Relaxed structures from a DFT study of the reaction (O)2Hf(NEtMe)2* + H2O → (O)2Hf(NEtMe)(OH)* + HNEtMe (co-reactant's ligand exchange; following O-H* + Hf(NEtMe)4 → O-Hf(NEtMe)3* + HNEtMe and then O-H* + O-Hf(NEtMe)3* → (O)2Hf(NEtMe)2* + HNEtMe; the grafted Hf is bonded to two O of the surface) on amorphous SiO2 with 4.1 OH per nm²

They can include metastable forms and reference structures, such as a clean host or a free molecule. Learned potentials proposed many of the starting structures, and made any amorphous part.

A slab (C6H28HfN2O61Si29), relaxed in r2SCAN+rVV10 with the first 34 atoms held:
127
Lattice="12.0481 0 0 -0.1842 12.0409 0 0 0 27.5" pbc="T T F"
H 6.495 8.504 6
H 1.397 2.37 6.221
H 5.891 4.253 6.189
H 11.44 11.547 6.236
O 0.269 11.59 6.618
O 0.771 2.226 6.933
O 8.161 3.645 7.092
H 10.634 4.226 7.212
Si 6.606 3.958 7.436
Si 6.571 8.685 7.449
Si 0.771 0.764 7.654
O 7.192 10.182 7.744
H 2.94 4.14 7.884
Si 9.444 3.98 8.027
O 5.941 2.668 8.148
O 7.549 7.546 8.092
O 5.076 8.57 8.086
O 2.237 0.405 8.21
O 6.488 5.182 8.481
O 9.145 0.083 8.704
O 11.695 0.874 8.784
O 9.067 5.368 8.81
O 3.884 10.753 8.875
O 9.703 2.679 8.951
Si 7.654 6.183 8.968
Si 7.948 10.878 9
Si 3.326 0.06 9.346
Si 10.2 1.178 9.301
Si 4.285 9.267 9.312
O 8.806 9.659 9.647
O 2.968 8.441 9.835
O 6.863 11.426 10.101
O 5.329 9.28 10.562
O 2.308 11.819 10.685
Si 3.018 4.284 9.321
O 3.013 5.88 9.443
O 4.469 1.164 9.657
Si 5.357 2.514 9.659
O 4.389 3.752 9.988
O 1.818 3.535 10.111
O 7.342 6.405 10.544
Si 2.844 7.012 10.55
O 6.527 2.615 10.784
O 10.345 1.101 10.902
O 1.382 6.78 11.214
Si 9.168 9.508 11.235
O 11.751 3.273 11.514
Si 1.321 3.284 11.637
O 4.126 7.017 11.561
O 10.614 10.083 11.597
O 9.036 3.214 11.678
O 9.018 7.979 11.696
Si 7.073 11.511 11.711
Si 10.445 2.402 11.872
Si 4.972 8.375 11.907
Si 7.624 2.455 11.957
Si 7.699 7.079 11.963
Si 1.988 0.259 12.14
O 7.955 0.876 12.055
O 8.096 10.344 12.112
O 1.961 1.895 12.214
O 0.304 11.802 12.394
O 6.41 7.934 12.501
O 1.754 4.567 12.556
Si 1.163 6.088 12.669
O 5.804 11.401 12.717
O 4.021 9.213 12.9
Si 11.368 10.644 12.915
O 8.077 6.069 13.171
O 2.718 11.533 13.237
O 11.707 6.015 13.277
O 10.63 1.945 13.391
O 7.161 2.845 13.463
O 0.108 9.355 13.496
O 1.897 7.177 13.641
Si 3.328 10.216 13.968
O 10.38 11.372 14
Si 1.07 8.391 14.384
Si 5.86 11.404 14.369
H 3.503 3.318 14.453
Si 10.325 0.864 14.558
Si 8.392 6.53 14.701
Si 7.373 1.946 14.813
H 7.634 8.745 14.794
O 6.162 0.878 14.905
O 8.728 1.04 14.894
Si 11.486 6.116 14.916
O 2.245 9.408 14.878
O 7.083 10.474 14.906
O 4.508 10.745 14.935
H 7.968 10.856 14.858
O 8.349 8.109 14.957
H 3.154 1.08 15.129
H 2.567 4.617 15.214
O 9.874 6.064 15.16
C 3.013 3.637 15.386
O 0.083 7.567 15.388
O 7.327 5.691 15.641
O 0.074 4.876 15.677
O 11.246 1.255 15.796
N 2 2.691 15.802
H 7.158 3.904 15.869
C 2.561 1.356 16.012
H 1.74 0.63 16.074
O 7.355 2.968 16.072
H 3.804 3.76 16.141
H 9.776 4.56 16.252
Hf 0.073 2.977 16.399
H 7.019 6.157 16.422
H 9.048 3.224 16.579
O 9.918 3.668 16.609
H 4.295 1.881 17.224
H 3.808 0.193 17.337
C 3.431 1.215 17.259
H 1.985 4.316 18.075
H 2.85 1.442 18.156
H 9.901 1.783 18.395
N 0.365 3.009 18.403
H 11.166 0.554 18.497
C 1.417 3.878 18.9
C 10.67 1.359 19.044
C 11.669 2.41 19.493
H 2.129 3.327 19.533
H 1.009 4.703 19.501
H 10.167 0.924 19.909
H 11.147 3.192 20.07
H 0.332 1.944 20.195

A slab (C6H28HfN2O61Si29), relaxed in r2SCAN+rVV10 with the first 34 atoms held:
127
Lattice="12.0481 0 0 -0.1842 12.0409 0 0 0 27.5" pbc="T T F"
H 6.495 8.504 6
H 1.397 2.37 6.221
H 5.891 4.253 6.189
H 11.44 11.547 6.236
O 0.269 11.59 6.618
O 0.771 2.226 6.933
O 8.161 3.645 7.092
H 10.634 4.226 7.212
Si 6.606 3.958 7.436
Si 6.571 8.685 7.449
Si 0.771 0.764 7.654
O 7.192 10.182 7.744
H 2.94 4.14 7.884
Si 9.444 3.98 8.027
O 5.941 2.668 8.148
O 7.549 7.546 8.092
O 5.076 8.57 8.086
O 2.237 0.405 8.21
O 6.488 5.182 8.481
O 9.145 0.083 8.704
O 11.695 0.874 8.784
O 9.067 5.368 8.81
O 3.884 10.753 8.875
O 9.703 2.679 8.951
Si 7.654 6.183 8.968
Si 7.948 10.878 9
Si 3.326 0.06 9.346
Si 10.2 1.178 9.301
Si 4.285 9.267 9.312
O 8.806 9.659 9.647
O 2.968 8.441 9.835
O 6.863 11.426 10.101
O 5.329 9.28 10.562
O 2.308 11.819 10.685
Si 3.019 4.283 9.319
O 3.019 5.88 9.434
O 4.47 1.163 9.659
Si 5.357 2.515 9.661
O 4.389 3.751 9.99
O 1.819 3.533 10.108
O 7.339 6.409 10.541
Si 2.848 7.009 10.544
O 6.521 2.62 10.797
O 10.334 1.097 10.904
O 1.384 6.771 11.199
Si 9.17 9.502 11.234
O 11.751 3.264 11.507
Si 1.321 3.28 11.633
O 4.128 7.011 11.554
O 10.617 10.079 11.59
O 9.035 3.208 11.687
O 9.018 7.976 11.691
Si 7.071 11.505 11.708
Si 10.445 2.397 11.874
Si 4.974 8.368 11.905
Si 7.621 2.46 11.969
Si 7.701 7.071 11.968
Si 1.987 0.253 12.142
O 7.929 0.877 12.079
O 8.108 10.352 12.114
O 1.958 1.891 12.214
O 0.303 11.796 12.401
O 6.411 7.934 12.497
O 1.752 4.563 12.551
Si 1.16 6.085 12.655
O 5.799 11.367 12.705
O 4.01 9.205 12.891
Si 11.362 10.637 12.913
O 8.075 6.043 13.153
O 2.718 11.529 13.241
O 11.702 6.015 13.25
O 10.638 1.937 13.392
O 7.174 2.855 13.488
O 0.097 9.35 13.499
O 1.892 7.175 13.627
Si 3.318 10.2 13.965
O 10.361 11.366 13.99
H 3.455 3.164 14.421
Si 1.061 8.379 14.379
Si 5.853 11.357 14.353
Si 10.322 0.857 14.556
Si 8.366 6.496 14.706
H 7.979 10.689 14.671
Si 7.347 1.901 14.797
O 6.133 0.845 14.875
O 8.727 1.062 14.895
Si 11.473 6.103 14.889
O 8.365 8.092 14.878
H 7.574 8.648 14.879
O 2.233 9.398 14.875
O 7.075 10.45 14.91
O 4.5 10.72 14.937
O 9.872 6.042 15.134
H 3.101 0.969 15.248
H 2.581 4.522 15.156
C 3.007 3.539 15.354
O 0.078 7.546 15.378
H 7.1 4.846 15.594
O 0.076 4.854 15.631
O 7.32 5.778 15.702
O 11.238 1.234 15.8
N 1.989 2.639 15.85
C 2.526 1.306 16.121
O 7.221 2.908 16.091
H 3.828 3.684 16.074
H 1.694 0.6 16.235
H 9.713 4.561 16.163
Hf 0.051 2.979 16.382
O 9.874 3.649 16.469
H 9.008 3.243 16.622
H 6.539 2.686 16.733
H 4.264 1.893 17.291
C 3.408 1.218 17.364
H 3.796 0.204 17.484
H 2.699 4.024 18.053
H 1.497 5.316 18.112
H 2.842 1.486 18.258
H 10.535 1.651 18.349
N 0.154 2.949 18.4
C 2.013 4.559 18.709
C 11.156 2.193 19.069
C 1.021 3.61 19.356
H 2.599 5.073 19.473
H 10.496 2.846 19.659
H 11.579 1.442 19.751
H 1.562 2.859 19.957
H 0.399 4.172 20.071

A slab (C6H28HfN2O61Si29), relaxed in r2SCAN+rVV10 with the first 34 atoms held:
127
Lattice="12.0481 0 0 -0.1842 12.0409 0 0 0 27.5" pbc="T T F"
H 6.495 8.504 6
H 1.397 2.37 6.221
H 5.891 4.253 6.189
H 11.44 11.547 6.236
O 0.269 11.59 6.618
O 0.771 2.226 6.933
O 8.161 3.645 7.092
H 10.634 4.226 7.212
Si 6.606 3.958 7.436
Si 6.571 8.685 7.449
Si 0.771 0.764 7.654
O 7.192 10.182 7.744
H 2.94 4.14 7.884
Si 9.444 3.98 8.027
O 5.941 2.668 8.148
O 7.549 7.546 8.092
O 5.076 8.57 8.086
O 2.237 0.405 8.21
O 6.488 5.182 8.481
O 9.145 0.083 8.704
O 11.695 0.874 8.784
O 9.067 5.368 8.81
O 3.884 10.753 8.875
O 9.703 2.679 8.951
Si 7.654 6.183 8.968
Si 7.948 10.878 9
Si 3.326 0.06 9.346
Si 10.2 1.178 9.301
Si 4.285 9.267 9.312
O 8.806 9.659 9.647
O 2.968 8.441 9.835
O 6.863 11.426 10.101
O 5.329 9.28 10.562
O 2.308 11.819 10.685
Si 3.018 4.284 9.319
O 3.016 5.88 9.435
O 4.47 1.164 9.658
Si 5.357 2.516 9.661
O 4.389 3.753 9.989
O 1.82 3.532 10.11
O 7.341 6.409 10.541
Si 2.847 7.009 10.545
O 6.522 2.62 10.796
O 10.335 1.098 10.903
O 1.384 6.772 11.204
Si 9.171 9.502 11.234
O 11.752 3.265 11.509
Si 1.323 3.28 11.634
O 4.128 7.011 11.555
O 10.618 10.08 11.59
O 9.036 3.209 11.685
O 9.019 7.976 11.691
Si 7.071 11.505 11.708
Si 10.446 2.398 11.872
Si 4.975 8.368 11.905
Si 7.622 2.46 11.967
Si 7.702 7.071 11.967
Si 1.988 0.253 12.142
O 7.931 0.877 12.078
O 8.109 10.352 12.114
O 1.96 1.89 12.214
O 0.304 11.797 12.402
O 6.412 7.933 12.496
O 1.756 4.562 12.554
Si 1.163 6.084 12.659
O 5.799 11.368 12.705
O 4.012 9.203 12.894
Si 11.363 10.637 12.913
O 8.077 6.043 13.152
O 2.72 11.527 13.239
O 11.707 6.011 13.259
O 10.637 1.938 13.39
O 7.177 2.856 13.486
O 0.099 9.35 13.498
O 1.894 7.176 13.63
Si 3.32 10.201 13.965
O 10.362 11.366 13.99
Si 1.062 8.38 14.38
Si 5.855 11.358 14.353
H 3.498 3.249 14.48
Si 10.322 0.857 14.554
Si 8.367 6.499 14.705
H 7.98 10.679 14.661
Si 7.348 1.902 14.796
O 6.134 0.847 14.874
O 8.728 1.064 14.896
Si 11.474 6.106 14.897
O 8.362 8.095 14.874
H 7.569 8.648 14.879
O 2.234 9.4 14.876
O 7.076 10.45 14.909
O 4.501 10.722 14.937
O 9.872 6.048 15.137
H 3.129 1.025 15.199
H 2.549 4.569 15.186
C 2.995 3.597 15.395
O 0.079 7.55 15.38
H 7.096 4.85 15.591
O 0.069 4.86 15.651
O 7.319 5.781 15.701
O 11.241 1.237 15.795
N 1.982 2.66 15.829
C 2.538 1.332 16.072
O 7.222 2.912 16.089
H 1.717 0.609 16.16
H 3.775 3.756 16.156
H 9.719 4.57 16.174
Hf 0.044 2.977 16.386
O 9.871 3.657 16.48
H 9 3.252 16.605
H 6.551 2.681 16.738
C 3.408 1.226 17.323
H 4.261 1.908 17.272
H 3.8 0.212 17.429
H 1.875 4.37 18.09
H 2.831 1.476 18.215
H 11.061 0.576 18.444
H 9.81 1.819 18.378
N 0.28 3.025 18.397
C 1.315 3.909 18.907
C 10.578 1.372 19.013
C 11.587 2.406 19.479
H 2.036 3.365 19.536
H 0.888 4.718 19.516
H 10.077 0.924 19.872
H 11.074 3.181 20.072
H 0.25 1.922 20.169

A slab (C6H28HfN2O61Si29), relaxed in r2SCAN+rVV10 with the first 34 atoms held:
127
Lattice="12.0481 0 0 -0.1842 12.0409 0 0 0 27.5" pbc="T T F"
H 6.495 8.504 6
H 1.397 2.37 6.221
H 5.891 4.253 6.189
H 11.44 11.547 6.236
O 0.269 11.59 6.618
O 0.771 2.226 6.933
O 8.161 3.645 7.092
H 10.634 4.226 7.212
Si 6.606 3.958 7.436
Si 6.571 8.685 7.449
Si 0.771 0.764 7.654
O 7.192 10.182 7.744
H 2.94 4.14 7.884
Si 9.444 3.98 8.027
O 5.941 2.668 8.148
O 7.549 7.546 8.092
O 5.076 8.57 8.086
O 2.237 0.405 8.21
O 6.488 5.182 8.481
O 9.145 0.083 8.704
O 11.695 0.874 8.784
O 9.067 5.368 8.81
O 3.884 10.753 8.875
O 9.703 2.679 8.951
Si 7.654 6.183 8.968
Si 7.948 10.878 9
Si 3.326 0.06 9.346
Si 10.2 1.178 9.301
Si 4.285 9.267 9.312
O 8.806 9.659 9.647
O 2.968 8.441 9.835
O 6.863 11.426 10.101
O 5.329 9.28 10.562
O 2.308 11.819 10.685
Si 3.024 4.295 9.319
O 3.051 5.893 9.414
O 4.466 1.164 9.656
Si 5.357 2.514 9.662
O 4.384 3.748 9.989
O 1.815 3.588 10.136
O 7.339 6.407 10.544
Si 2.861 7.005 10.536
O 6.511 2.615 10.801
O 10.338 1.104 10.902
O 1.397 6.747 11.182
Si 9.169 9.488 11.238
O 11.721 3.293 11.492
Si 1.29 3.306 11.643
O 4.131 7.012 11.558
O 10.622 10.051 11.616
O 9.006 3.216 11.699
O 8.992 7.969 11.729
Si 7.081 11.505 11.707
Si 10.42 2.416 11.856
Si 4.958 8.383 11.902
O 7.946 0.875 12.048
Si 7.595 2.45 11.991
Si 7.66 7.07 11.981
Si 1.994 0.266 12.141
O 8.127 10.36 12.113
O 1.923 1.905 12.211
O 0.322 11.775 12.396
O 6.397 7.973 12.487
O 1.683 4.568 12.614
Si 1.149 6.118 12.657
O 5.818 11.35 12.709
O 3.967 9.233 12.847
Si 11.383 10.625 12.923
O 7.949 6.054 13.202
O 11.675 6.157 13.209
O 2.736 11.582 13.266
O 10.643 1.946 13.37
O 7.126 2.808 13.497
O 0.112 9.341 13.525
O 1.929 7.195 13.604
Si 3.343 10.231 13.953
O 10.42 11.377 14.027
Si 1.123 8.394 14.383
Si 5.9 11.325 14.359
Si 10.28 0.872 14.523
H 8.016 10.705 14.706
O 8.696 0.997 14.831
Si 11.258 6.373 14.791
Si 8.237 6.476 14.763
O 6.151 0.79 14.903
H 3.125 1.858 14.885
Si 7.324 1.902 14.857
O 9.778 6.992 14.856
O 2.266 9.432 14.878
O 7.124 10.38 14.873
O 4.543 10.676 14.927
H 3.281 4.222 14.999
H 7.209 8.524 15.042
O 7.238 7.597 15.326
O 0.2 7.545 15.421
O 11.411 4.961 15.54
H 1.785 1.009 15.647
O 8.11 5.172 15.717
O 11.147 1.391 15.777
C 2.521 1.806 15.801
C 2.681 4.233 15.917
H 2.099 5.159 15.917
N 1.801 3.073 15.962
H 7.418 3.765 16.006
O 7.208 2.813 16.158
Hf 11.88 3.173 16.263
H 8.586 5.274 16.588
H 3.861 0.461 16.822
H 3.367 4.27 16.77
C 3.414 1.444 16.981
H 4.233 2.154 17.102
H 2.833 1.417 17.906
H 10.195 4.784 18.017
O 9.401 5.378 18.018
H 10.197 1.089 18.082
H 9.062 2.447 18.123
H 0.99 5.058 18.099
H 9.739 6.269 18.149
N 11.57 3.541 18.259
C 9.782 1.874 18.715
C 0.493 4.45 18.861
C 10.868 2.767 19.283
H 1.272 3.91 19.414
H 9.231 1.397 19.526
H 0.002 5.14 19.562
H 11.592 2.168 19.855
H 10.421 3.473 19.998

A slab (C6H26HfN2O60Si29), relaxed in r2SCAN+rVV10 with the first 34 atoms held:
124
Lattice="12.0481 0 0 -0.1842 12.0409 0 0 0 27.5" pbc="T T F"
H 6.495 8.504 6
H 1.397 2.37 6.221
H 5.891 4.253 6.189
H 11.44 11.547 6.236
O 0.269 11.59 6.618
O 0.771 2.226 6.933
O 8.161 3.645 7.092
H 10.634 4.226 7.212
Si 6.606 3.958 7.436
Si 6.571 8.685 7.449
Si 0.771 0.764 7.654
O 7.192 10.182 7.744
H 2.94 4.14 7.884
Si 9.444 3.98 8.027
O 5.941 2.668 8.148
O 7.549 7.546 8.092
O 5.076 8.57 8.086
O 2.237 0.405 8.21
O 6.488 5.182 8.481
O 9.145 0.083 8.704
O 11.695 0.874 8.784
O 9.067 5.368 8.81
O 3.884 10.753 8.875
O 9.703 2.679 8.951
Si 7.654 6.183 8.968
Si 7.948 10.878 9
Si 3.326 0.06 9.346
Si 10.2 1.178 9.301
Si 4.285 9.267 9.312
O 8.806 9.659 9.647
O 2.968 8.441 9.835
O 6.863 11.426 10.101
O 5.329 9.28 10.562
O 2.308 11.819 10.685
Si 3.021 4.292 9.319
O 3.038 5.89 9.423
O 4.467 1.164 9.657
Si 5.358 2.514 9.664
O 4.385 3.749 9.988
O 1.814 3.573 10.128
O 7.327 6.412 10.539
Si 2.855 7.008 10.542
O 6.511 2.616 10.805
O 10.34 1.106 10.901
O 1.394 6.752 11.198
Si 9.172 9.49 11.237
O 11.724 3.299 11.493
Si 1.293 3.3 11.638
O 4.129 7.014 11.559
O 10.624 10.047 11.626
O 9.007 3.214 11.707
O 8.99 7.969 11.718
Si 7.081 11.504 11.708
Si 10.424 2.416 11.858
Si 4.955 8.386 11.903
Si 7.595 2.449 11.996
Si 7.656 7.077 11.969
Si 1.995 0.261 12.143
O 7.946 0.873 12.05
O 8.13 10.36 12.113
O 1.918 1.899 12.207
O 0.328 11.76 12.402
O 6.396 7.977 12.491
O 1.71 4.562 12.6
Si 1.165 6.106 12.671
O 5.824 11.344 12.714
O 3.967 9.235 12.851
Si 11.383 10.618 12.937
O 7.95 6.052 13.179
O 11.701 6.101 13.251
O 2.742 11.584 13.269
O 10.655 1.941 13.367
O 7.123 2.802 13.504
O 0.102 9.326 13.541
O 1.937 7.192 13.614
Si 3.342 10.233 13.958
O 10.426 11.378 14.038
Si 1.125 8.387 14.394
Si 5.909 11.306 14.366
Si 10.298 0.879 14.534
H 3.159 2.095 14.746
Si 8.27 6.463 14.733
H 8.011 10.594 14.668
O 8.716 1.02 14.844
Si 11.24 6.382 14.809
O 9.778 7.063 14.786
O 6.177 0.768 14.915
Si 7.331 1.898 14.864
O 2.265 9.431 14.88
O 7.108 10.327 14.873
O 4.543 10.674 14.932
H 3.248 4.462 14.99
H 7.102 8.391 15.091
H 1.823 1.18 15.434
O 0.211 7.524 15.434
O 7.191 7.465 15.361
C 2.538 1.984 15.647
O 11.218 4.983 15.609
O 8.296 5.118 15.664
O 11.173 1.406 15.776
N 1.788 3.223 15.863
C 2.636 4.404 15.899
H 2.032 5.314 15.945
H 9.2 4.931 15.962
H 7.443 3.747 16.061
O 7.191 2.806 16.171
Hf 11.882 3.191 16.293
H 3.88 0.609 16.633
C 3.413 1.575 16.828
H 3.312 4.414 16.762
H 4.216 2.291 17.003
H 2.811 1.495 17.736
H 9.217 2.205 17.986
H 1.052 4.991 18.089
H 10.432 0.942 18.233
N 11.675 3.44 18.277
C 9.898 1.76 18.718
C 0.477 4.467 18.859
C 10.857 2.789 19.286
H 11.927 5.221 19.385
H 9.287 1.339 19.516
H 1.198 4.044 19.571
H 10.287 3.561 19.826
H 11.509 2.313 20.035

A slab (C6H26HfN2O60Si29), relaxed in r2SCAN+rVV10 with the first 34 atoms held:
124
Lattice="12.0481 0 0 -0.1842 12.0409 0 0 0 27.5" pbc="T T F"
H 6.495 8.504 6
H 1.397 2.37 6.221
H 5.891 4.253 6.189
H 11.44 11.547 6.236
O 0.269 11.59 6.618
O 0.771 2.226 6.933
O 8.161 3.645 7.092
H 10.634 4.226 7.212
Si 6.606 3.958 7.436
Si 6.571 8.685 7.449
Si 0.771 0.764 7.654
O 7.192 10.182 7.744
H 2.94 4.14 7.884
Si 9.444 3.98 8.027
O 5.941 2.668 8.148
O 7.549 7.546 8.092
O 5.076 8.57 8.086
O 2.237 0.405 8.21
O 6.488 5.182 8.481
O 9.145 0.083 8.704
O 11.695 0.874 8.784
O 9.067 5.368 8.81
O 3.884 10.753 8.875
O 9.703 2.679 8.951
Si 7.654 6.183 8.968
Si 7.948 10.878 9
Si 3.326 0.06 9.346
Si 10.2 1.178 9.301
Si 4.285 9.267 9.312
O 8.806 9.659 9.647
O 2.968 8.441 9.835
O 6.863 11.426 10.101
O 5.329 9.28 10.562
O 2.308 11.819 10.685
Si 3.033 4.286 9.318
O 3.044 5.884 9.425
O 4.466 1.164 9.657
Si 5.362 2.51 9.66
O 4.398 3.75 9.992
O 1.832 3.548 10.119
O 7.334 6.405 10.542
Si 2.855 7.006 10.538
O 6.529 2.602 10.784
O 10.349 1.103 10.901
O 1.387 6.746 11.182
Si 9.155 9.505 11.242
O 11.749 3.283 11.489
Si 1.317 3.285 11.633
O 4.124 7.016 11.561
O 10.592 10.087 11.637
O 9.031 3.219 11.67
O 9.009 7.974 11.695
Si 7.069 11.517 11.711
Si 10.442 2.415 11.856
Si 4.971 8.374 11.905
Si 7.624 2.453 11.964
Si 7.689 7.073 11.964
Si 1.98 0.251 12.139
O 7.964 0.875 12.057
O 8.077 10.337 12.115
O 1.941 1.89 12.221
O 0.302 11.783 12.401
O 6.405 7.936 12.501
O 1.742 4.555 12.579
Si 1.153 6.083 12.645
O 5.796 11.417 12.715
O 4.017 9.215 12.895
Si 11.35 10.651 12.951
O 11.689 6.026 13.229
O 8.051 6.057 13.166
O 2.709 11.534 13.246
O 10.642 1.967 13.374
O 7.157 2.853 13.46
O 1.885 7.183 13.605
O 0.068 9.358 13.555
Si 3.327 10.21 13.967
O 10.392 11.415 14.042
Si 1.06 8.371 14.387
Si 5.86 11.421 14.367
Si 10.317 0.92 14.564
H 3.623 3.157 14.583
Si 8.374 6.527 14.695
Si 7.359 1.991 14.842
H 7.61 8.732 14.785
H 7.969 10.844 14.833
O 6.166 0.889 14.911
O 8.729 1.091 14.903
Si 11.441 6.086 14.865
O 8.346 8.115 14.923
O 2.243 9.39 14.873
O 7.077 10.483 14.904
O 4.505 10.752 14.93
O 9.856 6.073 15.13
H 3.129 0.9 15.24
H 2.812 4.499 15.405
O 0.104 7.495 15.385
C 3.224 3.499 15.548
O 0.01 4.778 15.55
O 7.288 5.724 15.634
O 11.246 1.371 15.784
H 7.237 3.954 15.887
N 2.196 2.592 16.031
O 7.26 2.999 16.083
C 2.665 1.213 16.182
H 4.065 3.576 16.246
H 1.794 0.56 16.334
Hf 0.27 2.985 16.355
H 7.095 6.14 16.478
H 4.546 1.612 17.197
H 9.904 4.226 17.239
C 3.653 0.998 17.322
H 3.79 11.996 17.335
H 9.683 2.477 17.498
C 9.785 3.442 17.998
H 3.198 1.23 18.286
N 0.172 3.217 18.36
H 8.833 3.634 18.493
H 2.216 3.183 18.827
C 10.931 3.447 18.996
C 1.254 3.298 19.323
H 10.954 4.412 19.526
H 10.749 2.679 19.764
H 1.25 4.268 19.839
H 1.167 2.519 20.094

A slab (C3H19HfNO61Si29), relaxed in r2SCAN+rVV10 with the first 34 atoms held:
114
Lattice="12.0481 0 0 -0.1842 12.0409 0 0 0 27.5" pbc="T T F"
H 6.495 8.504 6
H 1.397 2.37 6.221
H 5.891 4.253 6.189
H 11.44 11.547 6.236
O 0.269 11.59 6.618
O 0.771 2.226 6.933
O 8.161 3.645 7.092
H 10.634 4.226 7.212
Si 6.606 3.958 7.436
Si 6.571 8.685 7.449
Si 0.771 0.764 7.654
O 7.192 10.182 7.744
H 2.94 4.14 7.884
Si 9.444 3.98 8.027
O 5.941 2.668 8.148
O 7.549 7.546 8.092
O 5.076 8.57 8.086
O 2.237 0.405 8.21
O 6.488 5.182 8.481
O 9.145 0.083 8.704
O 11.695 0.874 8.784
O 9.067 5.368 8.81
O 3.884 10.753 8.875
O 9.703 2.679 8.951
Si 7.654 6.183 8.968
Si 7.948 10.878 9
Si 3.326 0.06 9.346
Si 10.2 1.178 9.301
Si 4.285 9.267 9.312
O 8.806 9.659 9.647
O 2.968 8.441 9.835
O 6.863 11.426 10.101
O 5.329 9.28 10.562
O 2.308 11.819 10.685
Si 3.022 4.296 9.318
O 3.05 5.894 9.412
O 4.467 1.164 9.656
Si 5.356 2.515 9.662
O 4.382 3.748 9.988
O 1.811 3.589 10.133
O 7.338 6.411 10.544
Si 2.86 7.005 10.537
O 6.506 2.617 10.807
O 10.33 1.102 10.901
O 1.398 6.741 11.184
Si 9.173 9.492 11.237
O 11.717 3.291 11.488
Si 1.287 3.304 11.64
O 4.132 7.011 11.556
O 10.624 10.055 11.618
O 8.999 3.214 11.705
O 8.993 7.974 11.728
Si 7.079 11.501 11.706
Si 10.416 2.414 11.853
Si 4.954 8.384 11.902
Si 7.589 2.45 11.997
Si 7.66 7.077 11.979
Si 1.998 0.267 12.143
O 7.935 0.873 12.058
O 8.134 10.365 12.114
O 1.92 1.905 12.208
O 0.326 11.772 12.396
O 6.395 7.976 12.489
O 1.683 4.562 12.615
Si 1.154 6.113 12.662
O 5.818 11.331 12.707
O 3.957 9.236 12.839
Si 11.39 10.622 12.926
O 7.958 6.061 13.197
O 11.683 6.144 13.223
O 2.74 11.59 13.273
O 10.635 1.935 13.362
O 7.122 2.802 13.51
O 0.113 9.333 13.522
O 1.933 7.194 13.603
Si 3.339 10.231 13.953
O 10.433 11.375 14.038
Si 1.126 8.39 14.384
Si 5.903 11.294 14.356
Si 10.289 0.87 14.523
H 8.019 10.632 14.659
O 8.705 0.998 14.843
Si 11.278 6.363 14.808
Si 8.252 6.462 14.761
O 6.159 0.758 14.901
Si 7.32 1.875 14.852
O 9.788 6.965 14.876
O 2.263 9.434 14.876
O 7.123 10.342 14.866
O 4.546 10.655 14.928
H 7.18 8.475 15.069
O 7.231 7.547 15.345
O 0.206 7.545 15.424
O 11.424 4.949 15.554
O 8.111 5.117 15.668
O 11.134 1.424 15.781
H 7.3 3.738 15.988
H 2.97 2.825 16.107
O 7.195 2.777 16.173
H 8.762 4.968 16.376
Hf 11.285 3.241 16.558
H 3.859 1.762 17.203
C 3.136 2.579 17.159
H 1.432 1.279 17.336
H 8.842 3.117 17.546
O 9.651 3.645 17.541
H 3.588 3.445 17.643
C 1.827 2.173 17.829
N 0.798 3.211 17.79
H 1.947 4.883 18.43
H 0.204 5.046 18.63
C 1.034 4.334 18.684
H 2.013 1.893 18.875
H 1.11 3.998 19.725
